Relaxed structures from a DFT study of HNEtMe adsorbed on bare Si(100), with buckled dimers (p(2×2))

They can include metastable forms and reference structures, such as a clean host or a free molecule. Learned potentials proposed many of the starting structures, and made any amorphous part.

A slab (C3H25NSi56), relaxed in r2SCAN+rVV10 with the first 32 atoms held:
85
Lattice="10.8715 0 0 0 10.8715 0 0 0 30" pbc="T T F"
H 0.814 0.797 5.007
H 6.227 0.815 5
H 1.92 1.904 5.007
H 7.338 1.927 5
H 3.515 3.532 5.007
H 8.969 3.509 5
H 4.622 4.638 5.007
H 10.08 4.62 5
H 6.25 6.233 5.007
H 0.791 6.251 5
H 7.356 7.339 5.007
H 1.903 7.362 5
H 3.533 8.945 5
H 8.951 8.968 5.007
H 4.644 10.056 5
H 10.057 10.074 5.007
Si 0 0 5.929
Si 5.436 0 5.929
Si 2.718 2.718 5.929
Si 8.154 2.718 5.929
Si 0 5.436 5.929
Si 5.436 5.436 5.929
Si 2.718 8.154 5.929
Si 8.154 8.154 5.929
Si 4.077 1.359 7.287
Si 9.513 1.359 7.287
Si 1.359 4.077 7.287
Si 6.795 4.077 7.287
Si 4.077 6.795 7.287
Si 9.513 6.795 7.287
Si 1.359 9.513 7.287
Si 6.795 9.513 7.287
Si 8.146 0.008 8.647
Si 5.481 2.673 8.64
Si 10.829 2.766 8.646
Si 2.701 5.445 8.644
Si 8.164 5.428 8.646
Si 0.041 8.106 8.642
Si 5.391 8.203 8.64
Si 2.729 10.863 8.642
Si 1.345 1.383 9.905
Si 4.098 4.058 9.896
Si 6.775 6.826 9.901
Si 9.526 9.478 9.909
Si 6.821 1.344 10.095
Si 9.495 4.102 10.104
Si 1.364 6.766 10.1
Si 4.055 9.537 10.095
Si 2.734 2.714 11.237
Si 5.435 5.437 11.204
Si 8.161 8.14 11.249
Si 0.005 10.865 11.213
Si 5.449 0 11.497
Si 8.149 2.732 11.506
Si 10.855 5.441 11.535
Si 2.714 8.142 11.482
Si 9.652 1.339 12.732
Si 6.663 4.152 12.721
Si 4.219 6.793 12.729
Si 1.217 9.499 12.735
Si 4.123 1.517 12.769
Si 1.361 3.919 12.765
Si 9.464 6.936 12.797
Si 6.772 9.349 12.761
Si 2.075 0.662 13.461
Si 3.42 4.745 13.478
Si 8.828 10.157 13.471
Si 7.526 6.056 13.84
Si 0.486 2.196 14.156
Si 5.029 3.203 14.19
Si 5.82 7.73 14.213
Si 10.424 8.62 14.191
H 9 3.809 14.88
H 10.51 5.834 15.27
N 7.803 5.356 15.642
H 6.96 4.774 15.733
C 8.961 4.406 15.794
H 0.193 4.346 16.041
C 10.278 5.102 16.046
H 8.716 3.731 16.619
H 8.548 7.1 16.57
C 7.763 6.364 16.734
H 6.798 6.866 16.708
H 10.302 5.609 17.01
H 7.912 5.866 17.693

The free adsorbate (C3H9N), relaxed in r2SCAN+rVV10:
13
C3H9N
C -0.365 1.378 0.531
C -0.3 0.559 -0.757
N 0.619 -0.572 -0.758
C 0.304 -1.6 0.218
H -1.049 2.222 0.417
H 0.62 1.779 0.787
H -0.715 0.781 1.373
H -1.295 0.169 -0.995
H -0.017 1.211 -1.589
H 1.566 -0.241 -0.617
H -0.698 -1.987 0.012
H 1.005 -2.428 0.11
H 0.325 -1.271 1.267
